Relaxed structures: amorphous SiO2/HfO2 with an oxide layer of 75% Rb and 25% Sn

Each slab has the added oxide between SiO2 below and HfO2 above. Learned potentials melted, quenched and relaxed it. DFT then relaxed only its middle, for up to 12 steps.

A slab (Hf24O103Rb6Si24Sn2), relaxed in r2SCAN:
159
Lattice="10.5 0 0 0 10.5 0 0 0 29" pbc="T T F"
O 0.985 2.749 5.01
O 1.237 5.369 5.137
O 4.037 5.784 5.208
O 2.121 0.061 5.384
O 10.129 0.573 5.385
O 2.299 7.861 5.362
O 9.185 4.072 5.593
Si 1.067 1.28 5.719
Si 0.334 4.105 5.707
O 6.572 4.59 5.696
Si 2.515 6.272 5.685
O 8.583 8.67 5.689
O 7.373 2.01 5.772
O 6.233 7.219 5.756
Si 5.492 5.781 6.022
Si 7.741 3.559 6.223
O 6.373 9.893 6.229
Si 1.964 9.177 6.259
Si 9.562 9.841 6.297
Si 7.108 8.425 6.388
Si 7.122 0.737 6.787
O 0.416 9.106 6.809
O 8.574 0.166 7.314
O 1.441 1.63 7.288
O 0.587 4.054 7.308
O 2.531 6.176 7.302
O 5.068 5.57 7.582
O 2.905 9.26 7.585
O 7.752 3.458 7.879
O 3.155 3.699 7.853
O 7.347 8.009 7.948
O 6.284 1.317 8.044
Si 1.657 3.068 8.024
Si 3.575 5.255 8.137
Si 6.848 2.616 8.971
O 3.478 0.952 9.122
Si 2.933 9.917 9.079
O 5.308 3.102 9.294
Si 7.503 7.673 9.516
Rb 9.817 1.227 9.553
O 1.354 2.984 9.599
O 3.459 5.43 9.721
O 8.739 6.656 9.657
O 1.419 9.783 9.73
Si 4.439 1.933 10.025
O 3.879 9.056 10.081
O 7.684 2.433 10.261
O 0.048 4.963 10.281
O 6.21 6.997 10.255
O 7.929 9.048 10.284
Si 9.856 6.297 10.764
O 0.406 7.542 10.887
O 5.346 1.006 10.956
O 3.547 2.848 11.011
Si 0.884 3.77 11.008
Si 3.548 4.476 11.048
Si 0.885 9.065 11.106
Si 5.548 6.439 11.645
O 10.069 9.912 11.618
O 4.953 4.924 11.721
Si 3.786 8.811 11.691
Si 8.454 9.537 11.748
O 2.112 4.644 11.774
O 0.201 2.79 12.004
O 4.21 7.289 11.989
O 2.202 9.092 12.103
O 7.449 0.189 12.23
O 9.18 5.976 12.211
Si 5.831 0.476 12.404
O 4.842 9.663 12.564
O 6.657 6.434 12.81
O 8.416 8.376 12.835
Rb 8.101 3.075 12.863
Si 8.197 6.819 13.209
O 5.616 1.4 13.675
Rb 2.199 2.15 13.999
O 8.493 6.63 14.728
O 7.299 10.019 15.245
Rb 0.872 5.5 15.337
Rb 5.472 5.281 15.439
Hf 5.831 0.842 15.721
Rb 2.209 9.288 15.807
Hf 8.195 8.404 15.965
O 3.883 1.369 16.116
O 3.246 6.828 16.117
O 6.722 2.424 16.356
O 10.235 8.023 16.398
O 6.593 7.497 16.512
O 1.224 2.703 16.753
O 5.807 0.176 17.754
Hf 3 2.233 17.761
O 8.313 8.82 17.938
O 1.584 0.492 17.986
O 1.227 5.873 17.982
Sn 3.308 6.75 18.034
O 5.284 5.787 18.088
O 8.677 1.125 18.161
O 3.227 4.246 18.216
O 8.57 6.268 18.212
Sn 6.791 1.932 18.338
Hf 0.088 1.952 18.283
Hf 10.379 7.379 18.271
Hf 6.676 7.336 18.508
O 1.922 8.234 18.592
O 4.693 8.211 18.728
O 4.859 2.523 18.823
O 10.006 3.723 18.974
O 7.064 3.676 19.214
O 1.735 2.633 19.413
Hf 5.031 4.478 19.513
Hf 1.506 4.624 19.546
Hf 1.529 9.887 19.645
Hf 5.199 9.925 19.596
Hf 8.565 9.992 19.579
Hf 8.589 4.935 19.677
O 10.214 8.782 19.713
O 3.377 0.244 20.041
O 6.887 8.78 19.962
O 10.364 0.738 20.078
O 6.849 0.81 20.103
O 3.295 5.841 20.062
O 6.768 5.964 20.152
O 10.378 5.975 20.168
O 1.577 4.74 21.764
O 5.087 4.745 21.76
O 8.584 4.744 21.766
O 1.579 9.988 21.762
O 5.088 9.991 21.76
O 8.59 9.991 21.755
O 1.582 2.012 21.962
O 5.085 2.016 21.952
O 8.583 2.018 21.953
O 1.592 7.265 21.959
O 5.092 7.268 21.95
O 8.595 7.266 21.958
Hf 3.335 0.9 22.247
Hf 6.836 0.9 22.241
Hf 10.331 0.898 22.245
Hf 3.341 6.151 22.245
Hf 6.841 6.151 22.246
Hf 10.341 6.148 22.252
Hf 1.583 3.483 23.347
Hf 5.086 3.485 23.341
Hf 8.584 3.484 23.347
Hf 1.593 8.733 23.347
Hf 5.094 8.733 23.342
Hf 8.594 8.736 23.343
O 3.334 4.775 23.713
O 6.832 4.777 23.719
O 10.335 4.773 23.724
O 3.338 10.024 23.715
O 6.845 10.024 23.711
O 10.336 10.022 23.716
O 3.337 2.335 23.772
O 6.833 2.334 23.77
O 10.329 2.331 23.774
O 3.347 7.583 23.774
O 6.841 7.584 23.772
O 10.346 7.581 23.779

A slab (Hf24O103Rb6Si24Sn2), relaxed in r2SCAN:
159
Lattice="10.5 0 0 0 10.5 0 0 0 29" pbc="T T F"
O 3.092 10.142 5.044
O 5.09 1.649 5.062
O 2.459 2.173 5.077
O 7.808 2.2 5.327
O 2.63 7.328 5.351
Si 3.602 1.123 5.547
O 10.441 2.784 5.642
O 6.095 4.151 5.588
O 2.141 4.635 5.735
O 9.418 0.23 5.805
Si 6.279 2.517 5.778
O 0.182 6.115 5.797
Si 3.26 8.761 5.894
Si 1.507 3.139 5.974
Si 9.194 1.832 6.103
Si 1.749 6.162 6.127
O 4.846 8.746 6.118
O 8.343 5.433 6.234
O 9.32 8.074 6.361
O 6.265 6.781 6.534
Si 6.777 5.261 6.579
Si 9.443 6.507 6.733
O 7.219 9.412 6.657
Si 8.832 9.543 6.758
Si 6.088 8.315 7.024
O 3.617 1.126 7.178
O 6.202 2.205 7.377
O 2.619 8.9 7.372
O 1.699 2.822 7.569
O 8.988 1.961 7.728
O 1.749 6.509 7.735
O 6.53 4.688 8.078
Si 3.077 2.262 8.205
O 4.138 3.494 8.305
O 9.324 9.931 8.256
O 9.465 6.393 8.365
Si 2.61 7.685 8.447
Si 5.746 3.326 8.455
O 5.972 8.357 8.657
O 3.969 6.852 8.76
Si 9.225 0.885 8.936
O 1.844 8.396 9.636
O 2.837 1.773 9.689
Si 5.21 7.383 9.72
O 0.095 1.139 9.79
O 6.071 2.754 9.91
O 8.044 0.825 10.046
Si 9.297 6.584 9.985
O 6.033 6.088 10.2
O 8.496 5.265 10.641
O 8.528 7.855 10.595
O 0.283 6.725 10.73
Si 1.146 8.096 11.056
O 4.809 8.111 11.096
O 3.517 10.245 11.051
Si 3.155 1.282 11.174
Si 0.336 0.625 11.317
Si 7.008 5.534 11.36
O 0.365 9.503 11.419
Si 5.841 2.732 11.495
Si 8.021 0.688 11.665
O 4.302 2.257 11.833
O 1.675 1.366 11.927
O 6.268 4.208 12.005
O 2.399 7.915 12.048
Si 3.736 8.94 12.03
O 9.542 1.16 12.166
O 6.89 1.728 12.213
Rb 0.432 4.218 12.181
O 7.7 9.799 12.36
O 7.193 6.473 12.64
Sn 8.503 7.995 12.677
O 10.324 7.489 13.422
O 3.987 9.411 13.493
O 8.067 8.135 14.627
O 1.189 4.248 14.708
Rb 2.499 6.724 14.77
Rb 5.59 8.162 15.005
Rb 7.698 0.575 15.152
Rb 1.612 1.032 15.181
Rb 7.013 4.681 15.178
Sn 9.821 7.707 15.436
Si 0.097 4.249 15.829
O 9.649 5.67 15.836
O 9.68 2.897 15.914
O 4.737 5.9 15.921
O 10.072 9.608 15.9
O 0.509 7.512 17.293
O 0.571 4.333 17.45
O 5.717 0.736 17.679
O 0.464 0.85 17.724
O 8.465 0.784 17.737
O 5.799 4.008 17.665
O 3.264 7.84 17.709
O 8.545 7.756 17.694
O 5.764 7.972 17.707
O 3.217 0.769 17.752
O 3.288 4.163 17.797
Hf 4.559 5.952 17.782
O 8.529 4.295 17.916
Hf 9.784 9.627 17.928
Hf 9.701 2.489 18.02
Hf 9.691 6.016 18.102
Hf 4.547 2.475 18.193
Hf 4.536 9.528 18.22
Hf 1.83 0.789 19.239
Hf 1.91 4.297 19.24
Hf 1.905 7.698 19.171
Hf 7.112 7.788 19.23
Hf 7.108 0.745 19.289
Hf 7.061 4.236 19.282
O 6.022 6.001 19.285
O 0.753 9.414 19.291
O 0.706 2.626 19.419
O 0.693 6.006 19.431
O 5.92 2.452 19.644
O 3.209 2.485 19.739
O 8.457 2.458 19.707
O 3.207 6.024 19.666
O 8.474 6.091 19.748
O 3.206 9.516 19.736
O 5.938 9.546 19.655
O 8.48 9.527 19.655
O 2.068 0.771 21.377
O 7.317 0.765 21.389
O 2.063 4.266 21.378
O 7.313 4.26 21.391
O 2.065 7.768 21.379
O 7.314 7.756 21.39
O 4.597 0.765 21.573
O 9.846 0.763 21.583
O 4.593 4.269 21.575
O 9.84 4.261 21.591
O 4.595 7.768 21.575
O 9.843 7.763 21.586
Hf 3.479 2.517 21.856
Hf 8.729 2.511 21.878
Hf 3.478 6.018 21.859
Hf 8.729 6.012 21.877
Hf 3.48 9.517 21.859
Hf 8.732 9.513 21.873
Hf 0.821 0.764 22.968
Hf 6.063 0.764 22.97
Hf 0.82 4.262 22.97
Hf 6.062 4.265 22.971
Hf 0.819 7.764 22.969
Hf 6.062 7.764 22.971
O 2.116 2.517 23.335
O 7.359 2.511 23.35
O 2.115 6.015 23.336
O 7.359 6.009 23.35
O 2.114 9.519 23.334
O 7.358 9.513 23.34
O 4.916 2.516 23.386
O 10.173 2.51 23.403
O 4.916 6.018 23.39
O 10.174 6.015 23.399
O 4.915 9.515 23.393
O 10.172 9.515 23.399

A slab (Hf24O103Rb6Si24Sn2), relaxed in r2SCAN:
159
Lattice="10.5 0 0 0 10.5 0 0 0 29" pbc="T T F"
O 4.387 8.602 5.051
O 2.157 7.042 5.191
O 7.006 9.18 5.216
O 1.742 9.541 5.269
O 4.971 0.527 5.461
O 9.665 8.575 5.478
Si 2.89 8.423 5.626
Si 5.517 9.542 5.767
O 5.868 2.868 5.905
O 2.182 4.626 5.93
O 10.315 5.756 5.87
O 10.125 0.453 5.998
O 7.888 6.806 5.974
Si 8.16 8.385 6.049
O 8.047 4.34 6.075
Si 0.329 9.527 6.088
O 3.144 2.26 6.213
Si 1.388 6 6.168
Si 4.702 1.822 6.372
O 0.4 2.81 6.389
Si 8.85 5.644 6.539
Si 1.938 3.24 6.693
Si 7.188 3.207 6.797
Si 9.874 1.693 6.97
O 8.286 2.009 6.952
O 3.113 8.473 7.243
O 5.635 9.435 7.381
O 8.072 8.752 7.644
O 0.643 9.047 7.626
O 1.496 6.551 7.699
O 4.987 1.571 7.965
O 8.966 5.626 8.162
Si 1.843 8.073 8.167
O 1.97 3.516 8.278
O 6.578 3.609 8.267
O 10.328 1.296 8.455
Si 6.776 9.222 8.508
Si 5.543 2.653 9.063
O 7.328 10.486 9.345
O 4.233 3.381 9.624
O 6.008 8.24 9.563
Si 2.649 3.144 9.668
O 2.122 8.185 9.737
Si 9.152 5.618 9.781
Si 0.51 1.246 9.903
O 2.131 1.599 9.919
O 0.256 5.803 10.045
O 6.24 2.063 10.388
O 8.723 4.226 10.544
O 0.206 10.288 10.486
O 8.35 6.758 10.571
Si 6.81 0.607 10.749
O 2.206 4.147 10.822
O 10.41 2.363 10.868
Si 5.566 8.566 11.098
O 5.562 10.193 11.246
Si 1.171 5.286 11.275
Si 2.445 7.986 11.311
O 4.048 8.134 11.513
Si 9.614 3.492 11.696
O 7.945 0.629 11.848
O 2.024 6.523 11.856
O 9.389 8.553 12.02
Si 0.042 9.648 11.969
Si 8.219 7.392 12.098
O 6.659 7.926 12.064
O 1.571 9.037 12.216
O 0.175 4.565 12.33
Rb 3.455 1.128 12.5
O 8.916 2.743 12.93
O 10.226 0.34 13.032
Si 8.76 1.116 13.181
O 8.435 6.487 13.374
O 3.813 2.986 14.315
O 8.093 0.921 14.575
Rb 4.668 7.429 14.657
O 7.164 8.693 14.701
O 4.753 10.37 14.787
Rb 7.246 3.844 15.441
Hf 8.257 7.105 15.426
Sn 4.148 1.653 15.647
Rb 1.293 4.035 15.642
Sn 6.655 10.312 15.613
Rb 1.631 9.211 15.654
O 6.037 1.65 16.244
O 6.495 6.417 16.224
O 9.731 8.13 16.175
O 2.386 1.201 16.383
O 9.239 5.603 16.355
Rb 9.748 1.21 17.011
O 7.312 10.251 17.509
O 1.174 5.566 17.91
Hf 9.947 6.781 17.87
O 7.756 2.711 18.03
O 4.43 2.788 17.995
O 4.295 5.51 18.013
O 4.356 8.032 17.973
O 4.456 0.295 18.108
O 1.15 2.797 18.112
O 7.958 7.58 18.12
O 1.155 8.091 18.067
Hf 6.026 6.724 18.166
Hf 6.196 1.439 18.408
Hf 2.752 1.589 18.421
Hf 2.73 6.675 18.6
O 9.527 5.177 19.19
O 9.646 10.281 19.223
O 6.401 5.149 19.356
Hf 7.955 9.181 19.445
Hf 0.839 4.096 19.541
O 2.392 10.458 19.498
Hf 8.056 3.857 19.6
Hf 4.476 4.116 19.572
Hf 4.472 9.359 19.558
Hf 0.77 9.261 19.673
O 6.329 10.452 19.827
O 6.093 7.943 19.943
O 2.68 5.22 19.961
O 9.738 7.856 20.026
O 2.839 2.722 20.095
O 6.117 2.705 20.075
O 9.753 2.815 20.132
O 2.788 7.998 20.12
O 0.958 3.873 21.716
O 4.459 3.874 21.718
O 7.961 3.871 21.717
O 0.967 9.124 21.712
O 4.466 9.119 21.713
O 7.96 9.123 21.715
O 0.959 1.348 21.91
O 4.462 1.346 21.903
O 7.957 1.345 21.908
O 0.956 6.597 21.911
O 4.46 6.594 21.914
O 7.964 6.593 21.905
Hf 2.71 2.463 22.196
Hf 6.209 2.465 22.198
Hf 9.708 2.463 22.198
Hf 2.709 7.71 22.196
Hf 6.213 7.711 22.197
Hf 9.709 7.713 22.196
Hf 0.955 5.125 23.302
Hf 4.457 5.125 23.303
Hf 7.96 5.127 23.3
Hf 0.961 10.375 23.297
Hf 4.462 10.375 23.295
Hf 7.959 10.378 23.299
O 2.714 1.021 23.72
O 6.207 1.026 23.726
O 9.708 1.026 23.725
O 2.707 3.829 23.672
O 6.207 3.833 23.673
O 9.707 3.833 23.672
O 2.703 6.272 23.726
O 6.212 6.274 23.724
O 9.706 6.277 23.731
O 2.714 9.08 23.667
O 6.213 9.082 23.669
O 9.714 9.086 23.664

A slab (Hf24O103Rb6Si24Sn2), relaxed in r2SCAN:
159
Lattice="10.5 0 0 0 10.5 0 0 0 29" pbc="T T F"
O 2.104 0.169 5.219
O 1.002 2.716 5.156
O 2.278 7.878 5.178
O 9.487 4.816 5.274
O 1.642 5.239 5.285
O 3.65 2.209 5.422
O 10.461 9.365 5.481
Si 0.465 4.179 5.699
Si 2.14 1.703 5.771
Si 1.547 9.244 5.76
O 7.857 9.764 5.827
O 6.905 5.936 5.922
O 4.192 6.049 5.864
Si 2.596 6.413 5.883
O 9.032 7.354 5.864
O 5.622 3.816 6.021
Si 8.516 5.862 6.135
O 6.033 1.217 6.193
Si 9.152 8.893 6.293
Si 4.952 2.414 6.369
Si 5.515 5.344 6.536
Si 6.982 0.121 6.895
O 0.287 3.91 7.289
O 2.01 1.713 7.407
O 2.138 6.531 7.438
O 1.738 9.137 7.364
O 8.753 5.523 7.699
O 6.092 9.52 7.725
O 8.085 0.843 7.879
O 4.447 2.524 7.92
O 9.304 9.105 7.928
O 5.449 5.414 8.172
O 3.814 0.083 8.287
Si 2.284 7.912 8.26
Si 3.244 1.565 8.449
Si 9.769 4.477 8.389
O 3.886 8.082 8.509
Si 4.805 9.402 8.696
Si 8.964 10.402 8.88
O 8.961 3.285 9.099
O 0.093 5.324 9.455
O 10.286 0.366 9.7
O 1.611 7.777 9.714
Si 5.449 5.106 9.788
O 2.796 2.092 9.876
Rb 8.351 7.236 10.101
O 7.921 10.091 10.107
O 6.887 4.405 10.161
O 5.171 9.653 10.245
O 4.214 4.206 10.361
Si 8.195 3.541 10.517
O 5.47 6.535 10.519
Si 3.024 3.276 10.972
Si 0.295 4.969 11.022
O 7.692 2.138 11.093
O 1.62 4.08 11.19
Si 0.118 10.485 11.294
Si 7.826 0.572 11.428
Si 1.404 7.71 11.367
O 9.386 4.209 11.456
O 0.261 8.902 11.516
O 1.429 0.757 11.728
O 0.418 6.412 11.696
Si 5.177 9.753 11.869
O 9.268 0.378 12.167
Si 5.783 6.725 12.16
O 2.699 7.769 12.243
O 6.525 0.158 12.264
O 3.272 2.502 12.372
O 7.284 6.348 12.441
O 3.9 0.012 12.473
O 5.528 8.334 12.478
Si 2.649 1.016 12.809
O 4.686 5.92 13
Rb 8.954 7.968 13.741
Sn 3.445 6.92 14.184
O 2.001 1.011 14.251
O 1.661 6.088 14.324
Rb 0.505 3.708 14.377
O 1.003 8.744 14.82
Rb 6.785 5.182 15.129
O 4.062 8.541 15.147
Rb 7.06 0.27 15.278
O 4.029 5.559 15.585
Hf 0.653 0.011 15.718
O 9.938 1.694 15.713
O 9.659 5.874 15.814
Sn 0.785 7.049 15.81
O 9.347 9.473 16.009
Rb 3.811 2.197 16.356
O 2.341 10.402 16.892
O 2.468 7.226 17.095
Hf 3.858 9.006 17.09
O 5.245 10.44 17.291
O 5.321 4.141 17.416
O 0.228 3.884 17.498
Hf 4.097 5.731 17.548
O 5.181 7.398 17.548
Hf 9.463 2.132 17.613
O 8.04 7.349 17.578
O 0.091 0.298 17.749
O 8.105 3.688 17.713
O 0.046 7.439 17.687
O 7.978 0.763 17.922
Hf 9.222 5.569 17.891
Hf 9.174 9.112 17.97
O 2.443 2.069 18.844
O 2.525 5.394 18.866
Hf 6.319 0.214 19.009
Hf 6.457 3.973 19.016
O 2.651 8.986 19.003
Hf 1.602 0.233 19.052
Hf 1.363 3.714 19.133
Hf 1.489 7.307 19.092
Hf 6.588 7.385 19.073
O 7.729 5.604 19.293
O 7.694 9.139 19.313
O 5.66 2.103 19.484
O 10.381 2.188 19.527
O 0.02 5.614 19.522
O 5.219 5.631 19.517
O 0.107 9.049 19.565
O 5.24 9.05 19.585
O 1.206 0.342 21.19
O 6.452 0.338 21.178
O 1.209 3.84 21.197
O 6.455 3.845 21.181
O 1.206 7.335 21.19
O 6.454 7.337 21.185
O 3.926 0.331 21.378
O 9.181 0.341 21.38
O 3.931 3.833 21.387
O 9.182 3.837 21.384
O 3.929 7.331 21.385
O 9.18 7.338 21.378
Hf 5.042 2.082 21.662
Hf 10.299 2.089 21.679
Hf 5.048 5.583 21.672
Hf 10.3 5.588 21.675
Hf 5.043 9.083 21.668
Hf 10.297 9.088 21.67
Hf 2.462 0.33 22.775
Hf 7.709 0.337 22.764
Hf 2.465 3.83 22.78
Hf 7.709 3.837 22.767
Hf 2.461 7.329 22.776
Hf 7.712 7.337 22.767
O 6.417 2.09 23.13
O 6.419 5.588 23.146
O 1.17 9.087 23.142
O 6.417 9.093 23.136
O 1.17 2.082 23.154
O 3.613 2.077 23.198
O 8.857 2.086 23.2
O 1.169 5.589 23.152
O 3.613 5.579 23.203
O 8.859 5.589 23.194
O 3.612 9.08 23.2
O 8.859 9.088 23.193

A slab (Hf24O103Rb6Si24Sn2), relaxed in r2SCAN:
159
Lattice="10.5 0 0 0 10.5 0 0 0 30" pbc="T T F"
O 3.56 4.599 5.495
O 1.228 3.155 5.697
O 6.222 5.467 5.749
O 5.62 2.829 5.821
O 1.014 5.761 5.848
O 0.452 0.403 6.092
Si 5.069 4.354 6.141
Si 2.032 4.522 6.146
O 6.392 0.08 6.206
O 8.871 6.285 6.162
O 6.923 8.059 6.27
O 0.21 8.219 6.352
Si 7.275 6.494 6.504
Si 10.4 6.647 6.649
Si 0.953 1.858 6.659
Si 6.131 1.59 6.773
Si 10.399 9.663 7.025
Si 7.186 9.444 7.085
O 8.786 9.761 7.195
O 2.431 1.623 7.268
O 7.603 1.926 7.332
O 10.278 2.245 7.713
O 4.848 4.446 7.748
O 2.263 4.556 7.758
O 5.017 1.381 7.926
O 8.531 4.134 8.088
O 7.056 6.276 8.095
Si 8.781 2.547 8.22
O 0.083 6.417 8.259
Si 3.51 1.493 8.46
O 0.661 9.747 8.47
O 6.623 9.384 8.62
Si 3.548 4.322 8.717
Si 7.683 5.137 9.026
O 3.064 0.186 9.269
O 3.448 2.837 9.365
Si 1.549 10.237 9.741
O 8.674 2.23 9.811
Si 10.259 6.054 9.81
O 6.778 4.042 9.9
O 3.664 5.403 9.871
O 8.669 5.917 10.038
O 6.369 1.263 10.149
Si 6.588 10.121 10.072
O 0.438 4.643 10.328
O 0.672 0.881 10.496
Si 7.265 2.593 10.581
O 0.311 7.202 10.814
O 5.264 9.525 10.814
O 1.997 9.217 10.92
O 7.916 9.688 10.874
Si 3.484 5.346 11.472
Si 0.873 4.193 11.84
O 2.511 4.079 11.859
O 2.715 6.688 11.877
Si 0.229 1.134 12.062
Rb 4.331 2.012 12.126
O 7.194 2.669 12.166
O 4.872 5.153 12.206
Si 1.137 6.955 12.187
O 0.323 2.753 12.289
Si 5.348 9.11 12.38
O 9.3 0.566 12.519
O 5.72 7.568 12.521
Si 2.202 9.473 12.513
Si 8.219 9.751 12.512
O 0.568 5.524 12.795
O 1.512 0.414 12.884
O 3.8 9.496 12.95
O 6.546 10.046 13.025
O 1.325 8.245 13.179
Si 5.732 6.106 13.253
O 8.788 8.53 13.264
O 7.144 5.367 13.44
Sn 7.335 3.405 14.052
O 5.318 3.433 14.544
O 9.225 3.563 14.589
O 4.947 6.345 14.64
Rb 9.083 6.474 15.104
Rb 4.945 0.782 15.271
O 7.391 1.931 15.506
Rb 2.567 7.672 15.872
Rb 1.909 2.854 15.975
Sn 5.11 4.819 15.962
Hf 9.108 2.483 16.363
O 10.357 0.949 16.465
O 3.323 5.092 16.633
O 6.961 5.09 16.557
O 3.603 9.82 16.905
O 9.803 4.177 17.247
Rb 6.971 10.133 17.448
O 8.736 1.659 18.279
O 5.117 4.028 18.261
Hf 10.432 0.32 18.422
O 4.925 1.258 18.426
O 1.744 1.457 18.408
O 1.679 6.586 18.431
O 5.153 6.604 18.435
O 8.637 6.354 18.534
Hf 3.277 0.054 18.611
O 1.703 4.087 18.578
Hf 6.797 5.356 18.571
Hf 0.005 5.244 18.749
Hf 3.413 5.178 18.742
O 9.286 9.221 18.797
O 1.383 9.452 18.925
O 7.132 3.772 19.718
O 6.813 8.878 19.775
Hf 5.221 2.513 19.873
O 3.653 8.972 19.869
Hf 1.743 2.657 20.042
Hf 1.811 7.834 19.983
Hf 8.538 7.827 19.96
Hf 8.597 2.473 20.092
O 10.215 3.849 20.136
Hf 5.241 7.802 20.076
O 3.53 3.755 20.211
O 10.41 1.224 20.382
O 10.456 6.817 20.424
O 3.348 1.281 20.52
O 6.91 1.369 20.544
O 6.879 6.415 20.485
O 3.392 6.479 20.461
O 1.655 2.441 22.142
O 5.157 2.445 22.139
O 8.649 2.448 22.143
O 1.671 7.69 22.135
O 5.164 7.694 22.135
O 8.657 7.695 22.142
O 1.663 5.163 22.335
O 5.163 5.166 22.337
O 8.663 5.169 22.345
O 1.66 10.415 22.331
O 5.164 10.418 22.33
O 8.662 10.418 22.334
Hf 3.411 1.032 22.62
Hf 6.911 1.037 22.622
Hf 10.411 1.031 22.624
Hf 3.415 6.282 22.621
Hf 6.911 6.285 22.627
Hf 10.415 6.279 22.625
Hf 1.661 3.695 23.727
Hf 5.16 3.695 23.727
Hf 8.659 3.696 23.732
Hf 1.665 8.943 23.72
Hf 5.164 8.947 23.72
Hf 8.662 8.948 23.725
O 3.41 2.401 24.094
O 6.904 2.403 24.1
O 10.405 2.399 24.098
O 10.42 7.649 24.092
O 3.419 7.652 24.093
O 6.909 7.654 24.099
O 3.412 10.094 24.145
O 6.914 10.097 24.148
O 3.409 4.845 24.153
O 6.91 4.846 24.157
O 10.415 4.841 24.157
O 10.413 10.09 24.151

A slab (Hf24O103Rb6Si24Sn2), relaxed in r2SCAN:
159
Lattice="10.5 0 0 0 10.5 0 0 0 29" pbc="T T F"
O 8.038 7.598 5.048
O 1.297 8.131 5.133
O 9.515 9.741 5.07
O 1.598 0.231 5.297
O 1.614 5.299 5.25
O 8.597 4.931 5.433
O 2.584 2.646 5.547
O 6.602 9.758 5.527
Si 0.568 9.525 5.63
Si 8.099 9.102 5.677
O 4.185 0.449 6.008
O 0.085 3.268 6.045
Si 8.619 6.443 6.011
Si 1.216 6.733 5.974
Si 2.69 1.112 6.13
Si 1.607 3.85 6.055
O 10.165 6.702 6.413
Si 9.147 3.828 6.509
O 7.977 2.748 6.675
Si 5.559 10.349 6.666
O 2.138 6.81 7.309
O 8.351 9.051 7.289
O 0.426 9.484 7.257
O 6.371 1.012 7.413
O 7.773 6.522 7.384
O 2.039 4.202 7.573
O 2.243 1.185 7.699
O 9.152 0.88 7.875
Si 7.746 1.691 7.87
O 5.19 9.317 7.898
O 9.245 4.48 8.017
Si 9.56 9.828 8.045
Si 2.451 5.575 8.321
O 6.657 4.666 8.644
Si 8.066 5.465 8.565
O 4.051 5.562 8.567
Si 2.23 1.233 9.335
O 7.542 2.195 9.399
Si 5.812 9.122 9.404
Si 5.276 4.966 9.463
O 6.907 7.927 9.481
O 9.572 9.225 9.507
O 1.276 0.03 9.775
O 3.782 1.164 9.839
O 1.764 5.668 9.837
O 8.471 5.996 10.007
O 6.64 10.369 9.96
O 4.656 3.629 10.059
O 1.614 2.425 10.312
O 1.36 8.106 10.286
O 4.673 8.601 10.429
Si 0.386 9.379 10.424
Si 7.2 6.839 10.607
Si 7.2 1.211 10.712
O 5.845 5.913 10.702
Si 4.443 2.26 10.862
Rb 9.561 3.589 10.972
Si 1.69 6.755 11.078
O 5.837 1.771 11.458
O 8.329 1.206 11.774
O 3.162 6.928 11.82
Si 4.154 8.254 11.917
O 10.264 9.52 11.878
Si 1.832 2.387 11.997
O 7.817 7.243 12.029
O 3.478 2.54 12.134
O 0.563 6.585 12.278
O 3.278 9.551 12.28
O 1.485 0.898 12.589
O 1.073 3.519 12.76
O 5.286 8.093 13.104
Sn 10.259 8.194 13.244
Si 2.267 10.209 13.359
Sn 6.913 7.074 13.731
Rb 3.104 4.828 14.018
O 5.869 5.381 13.982
O 1.418 8.97 14.011
Rb 6.509 1.171 14.191
O 8.662 8.253 14.389
O 3.14 0.336 14.549
Rb 9.84 3.692 15.28
O 7.675 6.194 15.419
Si 6.387 5.089 15.547
O 6.74 3.563 15.793
Rb 3.57 8.018 15.937
Hf 2.931 1.191 16.315
O 10.411 9.178 16.402
O 4.724 1.892 16.506
O 10.384 6.243 16.5
O 5.305 5.742 16.565
Hf 9.152 7.698 16.577
O 1.275 2.123 16.715
O 2.667 10.175 17.441
Hf 6.133 2.727 17.716
O 7.385 1.225 17.938
O 7.541 7.5 17.908
O 1.954 7.445 18.03
O 9.854 4.094 18.134
O 1.902 4.322 18.204
Hf 0.921 9.428 18.191
O 7.015 4.493 18.267
Hf 0.567 5.87 18.458
Hf 5.862 6.343 18.471
Hf 0.593 2.555 18.623
O 4.751 8.041 18.632
O 9.989 7.984 18.587
O 10.266 0.522 18.732
O 4.573 3.015 18.943
Rb 4.544 0.265 19.58
Hf 8.384 0.909 19.664
Hf 3.194 4.12 19.741
Hf 8.442 4.214 19.714
O 4.354 5.775 19.652
Hf 3.111 7.559 19.691
Hf 8.42 7.667 19.787
O 9.594 5.907 19.881
O 9.603 2.546 20.036
O 1.92 9.224 20.049
O 1.897 2.543 20.144
O 7.601 9.526 20.133
O 7.11 2.497 20.176
O 1.837 5.966 20.205
O 7.071 6.155 20.196
O 3.121 0.733 21.852
O 8.372 0.733 21.856
O 3.119 4.233 21.854
O 8.371 4.233 21.858
O 3.122 7.733 21.85
O 8.373 7.732 21.856
O 0.593 0.733 22.044
O 5.843 0.733 22.048
O 0.591 4.234 22.048
O 5.841 4.231 22.047
O 0.592 7.733 22.047
O 5.846 7.732 22.047
Hf 1.707 2.484 22.335
Hf 6.959 2.483 22.34
Hf 1.707 5.984 22.334
Hf 6.958 5.981 22.338
Hf 1.709 9.483 22.333
Hf 6.96 9.482 22.337
Hf 4.372 0.731 23.438
Hf 9.624 0.731 23.439
Hf 4.37 4.23 23.438
Hf 9.621 4.232 23.442
Hf 4.372 7.731 23.435
Hf 9.622 7.733 23.44
O 3.076 2.485 23.81
O 8.328 2.485 23.815
O 3.075 5.987 23.809
O 8.326 5.984 23.814
O 3.077 9.486 23.807
O 8.327 9.485 23.813
O 0.27 2.481 23.861
O 5.518 2.482 23.865
O 0.269 5.983 23.863
O 5.516 5.98 23.86
O 0.27 9.483 23.86
O 5.518 9.481 23.86
